Relaxed structures from a DFT study of Sn(NMe2)4 adsorbed on bare Mo(110)

They can include metastable forms and reference structures, such as a clean host or a free molecule. Learned potentials proposed many of the starting structures, and made any amorphous part.

A slab (C8H24Mo64N4Sn), relaxed in r2SCAN+rVV10 with the first 32 atoms held:
101
Lattice="10.8912 0 0 -3.6304 10.2683 0 0 0 31" pbc="T T F"
Mo 0.908 1.284 5
Mo 3.63 1.284 5
Mo 6.353 1.284 5
Mo 9.076 1.284 5
Mo 0 3.851 5
Mo 2.723 3.851 5
Mo 5.446 3.851 5
Mo 8.168 3.851 5
Mo -0.908 6.418 5
Mo 1.815 6.418 5
Mo 4.538 6.418 5
Mo 7.261 6.418 5
Mo -1.815 8.985 5
Mo 0.908 8.985 5
Mo 3.63 8.985 5
Mo 6.353 8.985 5
Mo 0 0 7.223
Mo 2.723 0 7.223
Mo 5.446 0 7.223
Mo 8.168 0 7.223
Mo -0.908 2.567 7.223
Mo 1.815 2.567 7.223
Mo 4.538 2.567 7.223
Mo 7.261 2.567 7.223
Mo -1.815 5.134 7.223
Mo 0.908 5.134 7.223
Mo 3.63 5.134 7.223
Mo 6.353 5.134 7.223
Mo -2.723 7.701 7.223
Mo 0 7.701 7.223
Mo 2.723 7.701 7.223
Mo 5.446 7.701 7.223
Mo 9.076 1.283 9.41
Mo 5.459 3.84 9.444
Mo -0.918 6.429 9.448
Mo 4.548 6.406 9.448
Mo 7.261 6.417 9.449
Mo -1.828 8.995 9.444
Mo 0.884 1.3 9.474
Mo 3.63 1.283 9.451
Mo 6.376 1.267 9.474
Mo 2.737 3.842 9.451
Mo 8.189 3.834 9.471
Mo 0.006 3.85 9.458
Mo 1.815 6.417 9.452
Mo 0.893 8.993 9.451
Mo 3.624 8.985 9.457
Mo 6.333 9.001 9.471
Mo 0.924 5.173 11.521
Mo 2.706 7.66 11.52
Mo 5.385 0.005 11.624
Mo 10.853 0 11.588
Mo 1.876 2.561 11.624
Mo 4.543 2.584 11.576
Mo 7.299 2.566 11.587
Mo 3.658 5.119 11.579
Mo 6.35 5.131 11.586
Mo 9.058 5.18 11.589
Mo -2.72 7.703 11.586
Mo -0.028 7.715 11.578
Mo 5.464 7.654 11.589
Mo -0.913 10.25 11.576
Mo -0.865 2.637 11.751
Mo 4.495 10.197 11.75
H 1.868 9.519 13.648
H 1.766 3.311 13.653
N -0.348 3.039 13.873
N 3.981 9.792 13.873
H 6.053 0.922 14.145
Sn 9.078 1.28 14.144
H 1.209 1.641 14.147
H 9.206 4.669 14.069
H 0.037 5.113 14.113
H 3.601 7.718 14.113
H 5.322 8.167 14.075
C 1.008 2.709 14.249
C 2.625 10.122 14.247
H 7.281 3.826 14.26
H 7.25 9.003 14.271
C -0.696 4.341 14.416
C 4.33 8.492 14.419
H 5.965 3.05 15.141
C 7.023 3.363 15.22
C 7.501 9.468 15.231
H -2.332 9.781 15.157
H 1.24 3.007 15.28
H 2.39 9.823 15.276
N 10.245 0.293 15.538
N 7.908 2.27 15.533
H -0.732 4.324 15.516
H 4.362 8.51 15.518
H 7.068 4.148 15.991
H 7.453 8.683 16.004
C -0.21 1.003 16.72
H 0.863 1.251 16.686
H 6.392 1.314 16.675
C 7.466 1.56 16.713
H 8.025 0.632 16.845
H 10.12 1.931 16.85
H 10.528 0.391 17.623
H 7.616 2.171 17.616

A slab (C8H24Mo64N4Sn), relaxed in r2SCAN+rVV10 with the first 32 atoms held:
101
Lattice="10.8912 0 0 -3.6304 10.2683 0 0 0 31" pbc="T T F"
Mo 0.908 1.284 5
Mo 3.63 1.284 5
Mo 6.353 1.284 5
Mo 9.076 1.284 5
Mo 0 3.851 5
Mo 2.723 3.851 5
Mo 5.446 3.851 5
Mo 8.168 3.851 5
Mo -0.908 6.418 5
Mo 1.815 6.418 5
Mo 4.538 6.418 5
Mo 7.261 6.418 5
Mo -1.815 8.985 5
Mo 0.908 8.985 5
Mo 3.63 8.985 5
Mo 6.353 8.985 5
Mo 0 0 7.223
Mo 2.723 0 7.223
Mo 5.446 0 7.223
Mo 8.168 0 7.223
Mo -0.908 2.567 7.223
Mo 1.815 2.567 7.223
Mo 4.538 2.567 7.223
Mo 7.261 2.567 7.223
Mo -1.815 5.134 7.223
Mo 0.908 5.134 7.223
Mo 3.63 5.134 7.223
Mo 6.353 5.134 7.223
Mo -2.723 7.701 7.223
Mo 0 7.701 7.223
Mo 2.723 7.701 7.223
Mo 5.446 7.701 7.223
Mo 0.916 1.266 9.443
Mo 6.35 1.281 9.447
Mo 9.073 1.282 9.444
Mo 8.159 3.838 9.414
Mo 5.447 3.85 9.442
Mo -0.904 6.424 9.446
Mo 4.515 6.422 9.446
Mo 3.619 1.288 9.452
Mo 0.023 3.841 9.469
Mo 2.702 3.859 9.463
Mo 1.796 6.438 9.468
Mo 7.245 6.437 9.47
Mo -1.791 8.973 9.464
Mo 0.908 8.98 9.457
Mo 3.641 8.976 9.458
Mo 6.37 8.966 9.466
Mo 0.03 0.011 11.54
Mo 5.476 0.056 11.54
Mo 9.949 2.558 11.547
Mo 6.357 5.102 11.546
Mo 3.635 5.16 11.538
Mo 2.713 0.047 11.599
Mo 8.157 0.02 11.572
Mo 4.555 2.563 11.572
Mo 7.269 2.578 11.578
Mo 9.071 5.13 11.58
Mo 2.774 7.709 11.627
Mo 1.887 2.593 11.661
Mo 0.85 5.056 11.744
Mo 0.037 7.768 11.661
Mo 5.455 7.782 11.666
Mo 8.132 7.62 11.766
N 1.469 3.709 13.457
N 6.652 7.784 13.457
H -0.459 2.844 13.83
H 3.367 4.662 13.775
H 2.352 8.584 13.794
H 6.977 9.891 13.755
H 6.434 5.691 13.851
Sn -1 6.242 13.867
N 0.313 8.001 13.943
H 2.059 6.832 14.098
H 0.356 10.109 14.143
H -1.262 9.37 14.215
C 2.577 4.118 14.322
C 1.702 7.839 14.332
C 6.702 8.975 14.309
C 0.473 3.111 14.352
C 6.395 6.661 14.369
C -0.216 9.235 14.511
H 0.869 2.199 14.819
H 3.068 3.254 14.789
H 5.399 6.756 14.823
H 5.729 9.18 14.776
H 0.183 3.817 15.143
H 2.217 4.786 15.12
H 7.453 8.847 15.102
H 7.15 6.626 15.165
H 1.877 8.034 15.4
H 8.161 4.486 15.484
H -0.16 9.245 15.61
N -1.348 6.017 15.9
C 8.786 4.851 16.304
H 9.429 4.014 16.624
H 0.178 7.281 16.575
C -0.373 6.397 16.893
H 0.36 5.598 17.109
H 8.128 5.091 17.152
H -0.869 6.639 17.844

The free adsorbate (C8H24N4Sn), relaxed in r2SCAN+rVV10:
37
C8H24N4Sn
Sn 0 0 0.002
C 1.174 2.68 -0.672
N 0.711 1.433 -1.252
C 1.533 1.016 -2.372
H 0.581 2.941 0.206
H 1.075 3.496 -1.401
H 2.233 2.644 -0.368
H 2.601 0.935 -2.114
H 1.453 1.743 -3.191
H 1.205 0.047 -2.752
C 2.17 -1.96 0.677
N 1.232 -1.018 1.26
C 1.81 -0.297 2.378
H 1.735 -2.445 -0.199
H 2.422 -2.741 1.406
H 3.116 -1.487 0.367
H 2.746 0.223 2.116
H 1.109 0.448 2.76
H 2.043 -0.991 3.196
C -1.526 -1.022 -2.374
N -0.707 -1.436 -1.251
C -1.17 -2.682 -0.67
H -1.444 -1.751 -3.192
H -2.595 -0.941 -2.119
H -1.198 -0.053 -2.755
H -1.068 -3.499 -1.397
H -2.23 -2.647 -0.369
H -0.579 -2.942 0.21
C -2.171 1.962 0.665
N -1.236 1.021 1.253
C -1.819 0.302 2.37
H -1.733 2.446 -0.21
H -2.426 2.746 1.392
H -3.117 1.49 0.353
H -1.121 -0.442 2.757
H -2.755 -0.217 2.106
H -2.055 0.998 3.186

A slab (C8H24Mo64N4Sn), relaxed in rev-vdW-DF2 with the first 32 atoms held:
101
Lattice="10.9054 0 0 -3.6351 10.2817 0 0 0 31.0403" pbc="T T F"
Mo 0.909 1.286 5.006
Mo 3.635 1.286 5.006
Mo 6.361 1.286 5.006
Mo 9.088 1.286 5.006
Mo 0 3.856 5.006
Mo 2.727 3.856 5.006
Mo 5.453 3.856 5.006
Mo 8.179 3.856 5.006
Mo -0.909 6.426 5.006
Mo 1.817 6.426 5.006
Mo 4.544 6.426 5.006
Mo 7.27 6.426 5.006
Mo -1.817 8.997 5.006
Mo 0.909 8.997 5.006
Mo 3.635 8.997 5.006
Mo 6.361 8.997 5.006
Mo 0 0 7.232
Mo 2.727 0 7.232
Mo 5.453 0 7.232
Mo 8.179 0 7.232
Mo -0.909 2.57 7.232
Mo 1.817 2.57 7.232
Mo 4.544 2.57 7.232
Mo 7.27 2.57 7.232
Mo -1.817 5.141 7.232
Mo 0.909 5.141 7.232
Mo 3.635 5.141 7.232
Mo 6.361 5.141 7.232
Mo -2.727 7.711 7.232
Mo 0 7.711 7.232
Mo 2.727 7.711 7.232
Mo 5.453 7.711 7.232
Mo 9.088 1.285 9.423
Mo 0.884 1.304 9.485
Mo 3.635 1.285 9.46
Mo 6.386 1.266 9.485
Mo 2.741 3.848 9.461
Mo 5.468 3.844 9.458
Mo 8.201 3.839 9.48
Mo 0.005 3.854 9.467
Mo -0.917 6.44 9.458
Mo 1.818 6.426 9.459
Mo 4.552 6.412 9.458
Mo 7.27 6.426 9.457
Mo -1.833 9.008 9.457
Mo 0.894 9.004 9.461
Mo 3.63 8.998 9.467
Mo 6.34 9.013 9.48
Mo 0.925 5.184 11.536
Mo 2.71 7.668 11.536
Mo 5.388 0.006 11.628
Mo 10.859 0 11.602
Mo 1.882 2.564 11.628
Mo 4.551 2.591 11.59
Mo 7.316 2.571 11.603
Mo 3.661 5.13 11.596
Mo 6.361 5.139 11.602
Mo -1.835 5.187 11.594
Mo -2.726 7.713 11.602
Mo -0.026 7.722 11.596
Mo 5.469 7.665 11.594
Mo -0.916 10.261 11.589
Mo -0.865 2.651 11.779
Mo 4.5 10.2 11.78
H 1.836 3.262 13.668
H 1.796 9.594 13.669
N -0.297 3.043 13.894
N 3.928 9.813 13.894
H 6.042 0.991 14.128
H 1.225 1.584 14.13
Sn 9.085 1.288 14.186
H -1.613 4.691 14.155
H 0.124 5.115 14.172
H 3.505 7.742 14.177
H 5.243 8.163 14.159
C 1.054 2.664 14.258
H 7.335 3.873 14.321
H 7.2 8.986 14.31
C 2.578 10.193 14.258
C -0.617 4.34 14.479
C 4.247 8.516 14.482
H 5.996 3.124 15.217
H -2.364 9.731 15.206
H 1.304 2.936 15.301
C 7.07 3.416 15.29
C 7.467 9.44 15.28
H 2.328 9.923 15.302
N 10.24 0.272 15.601
N 7.934 2.302 15.606
H -0.623 4.293 15.587
H 4.253 8.566 15.59
H 7.136 4.207 16.067
H 7.402 8.646 16.054
H 0.881 1.223 16.728
H 6.39 1.348 16.734
C -0.203 0.982 16.777
C 7.474 1.588 16.782
H 8.03 0.65 16.919
H 10.147 1.92 16.917
H 10.559 0.365 17.689
H 7.619 2.204 17.694

A slab (C8H24Mo64N4Sn), relaxed in vdW-DF2 with the first 32 atoms held:
101
Lattice="11.1831 0 0 -3.7277 10.5435 0 0 0 31.8308" pbc="T T F"
Mo 0.932 1.318 5.134
Mo 3.727 1.318 5.134
Mo 6.523 1.318 5.134
Mo 9.319 1.318 5.134
Mo 0 3.954 5.134
Mo 2.796 3.954 5.134
Mo 5.592 3.954 5.134
Mo 8.387 3.954 5.134
Mo -0.932 6.59 5.134
Mo 1.864 6.59 5.134
Mo 4.66 6.59 5.134
Mo 7.456 6.59 5.134
Mo -1.864 9.226 5.134
Mo 0.932 9.226 5.134
Mo 3.727 9.226 5.134
Mo 6.523 9.226 5.134
Mo 0 0 7.417
Mo 2.796 0 7.417
Mo 5.592 0 7.417
Mo 8.387 0 7.417
Mo -0.932 2.636 7.417
Mo 1.864 2.636 7.417
Mo 4.66 2.636 7.417
Mo 7.456 2.636 7.417
Mo -1.864 5.272 7.417
Mo 0.932 5.272 7.417
Mo 3.727 5.272 7.417
Mo 6.523 5.272 7.417
Mo -2.796 7.907 7.417
Mo 0 7.907 7.417
Mo 2.796 7.907 7.417
Mo 5.592 7.907 7.417
Mo 0.899 1.346 9.735
Mo 3.728 1.318 9.695
Mo 6.556 1.289 9.736
Mo 9.319 1.318 9.669
Mo 2.812 3.947 9.703
Mo 5.61 3.94 9.707
Mo 8.418 3.93 9.729
Mo 0.001 3.954 9.712
Mo -0.941 6.605 9.699
Mo 1.864 6.589 9.701
Mo 4.669 6.574 9.699
Mo 7.456 6.589 9.699
Mo -1.882 9.239 9.707
Mo 0.915 9.232 9.704
Mo 3.726 9.225 9.712
Mo 6.493 9.249 9.729
Mo 0.947 5.314 11.832
Mo 2.781 7.865 11.832
Mo 5.523 0 11.883
Mo 11.12 0.014 11.897
Mo 1.932 2.636 11.882
Mo 7.518 2.623 11.898
Mo 4.67 2.655 11.884
Mo -1.875 5.31 11.879
Mo 3.756 5.264 11.888
Mo 6.527 5.269 11.896
Mo -0.029 7.915 11.887
Mo 5.603 7.869 11.878
Mo 8.384 7.91 11.895
Mo -0.942 10.524 11.884
Mo -0.87 2.73 12.173
Mo 4.598 10.45 12.172
H 1.864 3.27 14.299
H 1.856 9.921 14.293
N -0.28 3.113 14.363
N 4.002 10.07 14.362
H -1.566 4.795 14.637
H 5.283 8.385 14.639
H 6.224 1.008 14.656
Sn 9.318 1.318 14.722
H 1.23 1.636 14.657
H 0.16 5.177 14.728
H 3.556 8.007 14.728
C 1.064 2.7 14.822
C 2.659 10.487 14.818
H 7.629 3.992 14.896
H 7.277 9.187 14.868
C -0.601 4.421 14.983
C 4.318 8.761 14.983
H 6.26 3.212 15.695
H -2.531 9.959 15.665
C 7.314 3.518 15.828
C 7.598 9.653 15.801
H 1.205 2.911 15.889
H 2.514 10.274 15.884
H -0.644 4.334 16.077
H 4.36 8.849 16.078
N 10.45 0.223 16.173
N 8.194 2.403 16.187
H 7.33 4.285 16.618
H 7.585 8.88 16.586
H 0.856 1.159 17.278
H 6.61 1.458 17.292
C -0.216 0.917 17.362
C 7.682 1.699 17.373
H 8.229 0.772 17.545
H 10.421 1.843 17.545
H 10.854 0.275 18.248
H 7.8 2.333 18.264

A slab (C8H24Mo64N4Sn), relaxed in rev-vdW-DF2 with the first 32 atoms held:
101
Lattice="10.9054 0 0 -3.6351 10.2817 0 0 0 31.0403" pbc="T T F"
Mo 0.909 1.286 5.006
Mo 3.635 1.286 5.006
Mo 6.361 1.286 5.006
Mo 9.088 1.286 5.006
Mo 0 3.856 5.006
Mo 2.727 3.856 5.006
Mo 5.453 3.856 5.006
Mo 8.179 3.856 5.006
Mo -0.909 6.426 5.006
Mo 1.817 6.426 5.006
Mo 4.544 6.426 5.006
Mo 7.27 6.426 5.006
Mo -1.817 8.997 5.006
Mo 0.909 8.997 5.006
Mo 3.635 8.997 5.006
Mo 6.361 8.997 5.006
Mo 0 0 7.232
Mo 2.727 0 7.232
Mo 5.453 0 7.232
Mo 8.179 0 7.232
Mo -0.909 2.57 7.232
Mo 1.817 2.57 7.232
Mo 4.544 2.57 7.232
Mo 7.27 2.57 7.232
Mo -1.817 5.141 7.232
Mo 0.909 5.141 7.232
Mo 3.635 5.141 7.232
Mo 6.361 5.141 7.232
Mo -2.727 7.711 7.232
Mo 0 7.711 7.232
Mo 2.727 7.711 7.232
Mo 5.453 7.711 7.232
Mo 8.171 3.844 9.425
Mo 0.918 1.269 9.453
Mo 3.623 1.289 9.464
Mo 6.36 1.283 9.456
Mo 9.085 1.286 9.453
Mo 0.025 3.847 9.48
Mo 2.705 3.865 9.476
Mo 5.455 3.853 9.452
Mo -0.903 6.434 9.461
Mo 1.793 6.447 9.481
Mo 4.526 6.43 9.452
Mo 7.255 6.448 9.482
Mo -1.791 8.98 9.48
Mo 0.907 8.994 9.468
Mo 3.643 8.987 9.465
Mo 6.379 8.979 9.477
Mo 3.64 5.171 11.549
Mo 0.029 0.014 11.551
Mo 2.717 0.046 11.612
Mo 5.483 0.046 11.564
Mo 8.164 0.015 11.586
Mo 4.561 2.561 11.587
Mo 7.274 2.575 11.595
Mo 9.962 2.558 11.553
Mo 6.359 5.104 11.555
Mo 9.085 5.139 11.592
Mo 2.774 7.717 11.613
Mo 1.894 2.599 11.679
Mo 0.04 7.778 11.7
Mo 5.457 7.792 11.677
Mo 0.851 5.074 11.773
Mo 8.14 7.626 11.783
N 1.48 3.719 13.48
N 6.646 7.771 13.478
H 3.391 4.672 13.782
H 6.44 5.66 13.841
H 6.941 9.885 13.791
H -0.45 2.84 13.854
Sn -1.018 6.217 13.918
N 0.237 8.036 13.997
H 2.064 6.976 14.135
H 2.228 8.766 14.126
H -1.418 9.334 14.221
H 0.179 10.153 14.184
C 2.591 4.143 14.344
C 6.669 8.959 14.345
C 0.487 3.111 14.381
C 6.38 6.632 14.374
C 1.607 7.915 14.494
C -0.369 9.25 14.546
H 0.893 2.192 14.846
H 3.079 3.277 14.833
H 5.366 6.712 14.812
H 5.678 9.149 14.801
H 2.23 4.835 15.132
H 0.198 3.818 15.184
H 7.126 6.592 15.191
H 7.412 8.833 15.157
H 8.164 4.346 15.428
H 1.662 7.929 15.602
H -0.338 9.271 15.655
N -1.478 5.958 15.952
C 8.723 4.736 16.295
H 9.401 3.927 16.644
H -0.119 7.355 16.748
C -0.608 6.41 17.017
H 7.997 4.922 17.112
H 0.185 5.674 17.28
H -1.195 6.59 17.939

A slab (C8H24Mo64N4Sn), relaxed in vdW-DF2 with the first 32 atoms held:
101
Lattice="11.1831 0 0 -3.7277 10.5435 0 0 0 31.8308" pbc="T T F"
Mo 0.932 1.318 5.134
Mo 3.727 1.318 5.134
Mo 6.523 1.318 5.134
Mo 9.319 1.318 5.134
Mo 0 3.954 5.134
Mo 2.796 3.954 5.134
Mo 5.592 3.954 5.134
Mo 8.387 3.954 5.134
Mo -0.932 6.59 5.134
Mo 1.864 6.59 5.134
Mo 4.66 6.59 5.134
Mo 7.456 6.59 5.134
Mo -1.864 9.226 5.134
Mo 0.932 9.226 5.134
Mo 3.727 9.226 5.134
Mo 6.523 9.226 5.134
Mo 0 0 7.417
Mo 2.796 0 7.417
Mo 5.592 0 7.417
Mo 8.387 0 7.417
Mo -0.932 2.636 7.417
Mo 1.864 2.636 7.417
Mo 4.66 2.636 7.417
Mo 7.456 2.636 7.417
Mo -1.864 5.272 7.417
Mo 0.932 5.272 7.417
Mo 3.727 5.272 7.417
Mo 6.523 5.272 7.417
Mo -2.796 7.907 7.417
Mo 0 7.907 7.417
Mo 2.796 7.907 7.417
Mo 5.592 7.907 7.417
Mo 0.941 1.305 9.693
Mo 3.713 1.321 9.707
Mo 6.521 1.315 9.698
Mo 9.311 1.321 9.691
Mo 0.026 3.946 9.731
Mo 5.598 3.947 9.69
Mo 8.383 3.947 9.667
Mo 2.773 3.965 9.725
Mo -0.922 6.603 9.725
Mo 1.83 6.613 9.727
Mo 4.645 6.593 9.692
Mo 7.44 6.613 9.734
Mo -1.832 9.201 9.727
Mo 0.929 9.222 9.714
Mo 3.736 9.213 9.707
Mo 6.543 9.207 9.726
Mo 0.038 0.035 11.83
Mo 10.2 2.612 11.829
Mo 6.515 5.215 11.831
Mo 3.749 5.318 11.828
Mo 2.785 0.04 11.888
Mo 5.62 0.041 11.872
Mo 8.36 0.005 11.878
Mo 4.672 2.613 11.878
Mo 7.46 2.641 11.889
Mo -1.854 5.289 11.914
Mo 2.839 7.911 11.885
Mo 1.959 2.664 11.998
Mo 0.044 7.979 12.046
Mo 5.589 8.007 11.995
Mo 0.871 5.189 12.09
Mo 8.333 7.812 12.103
N 1.528 3.77 13.871
N 6.768 7.973 13.867
H 3.419 4.748 14.199
H 7.089 10.078 14.198
H -0.382 2.847 14.256
H 6.513 5.868 14.252
Sn -1.103 6.301 14.363
N 0.175 8.157 14.471
H 2.016 7.103 14.675
H -1.47 9.487 14.71
C 0.532 3.136 14.785
C 2.645 4.209 14.756
C 6.476 6.826 14.782
H 2.158 8.866 14.817
C 6.809 9.174 14.751
H 0.122 10.251 14.877
C 1.531 7.997 15.066
C -0.462 9.346 15.099
H 0.955 2.233 15.247
H 3.133 3.35 15.238
H 5.47 6.93 15.213
H 5.828 9.366 15.208
H 2.273 4.881 15.544
H 0.238 3.828 15.587
H 7.206 6.782 15.598
H 7.544 9.034 15.556
H 8.235 4.446 15.865
H 1.489 7.921 16.162
H -0.52 9.245 16.192
N -1.634 6.009 16.441
C 8.833 4.756 16.726
H 9.507 3.921 16.983
H -0.265 7.341 17.347
C -0.742 6.382 17.544
H 8.151 4.896 17.577
H 0.049 5.636 17.739
H -1.322 6.484 18.474
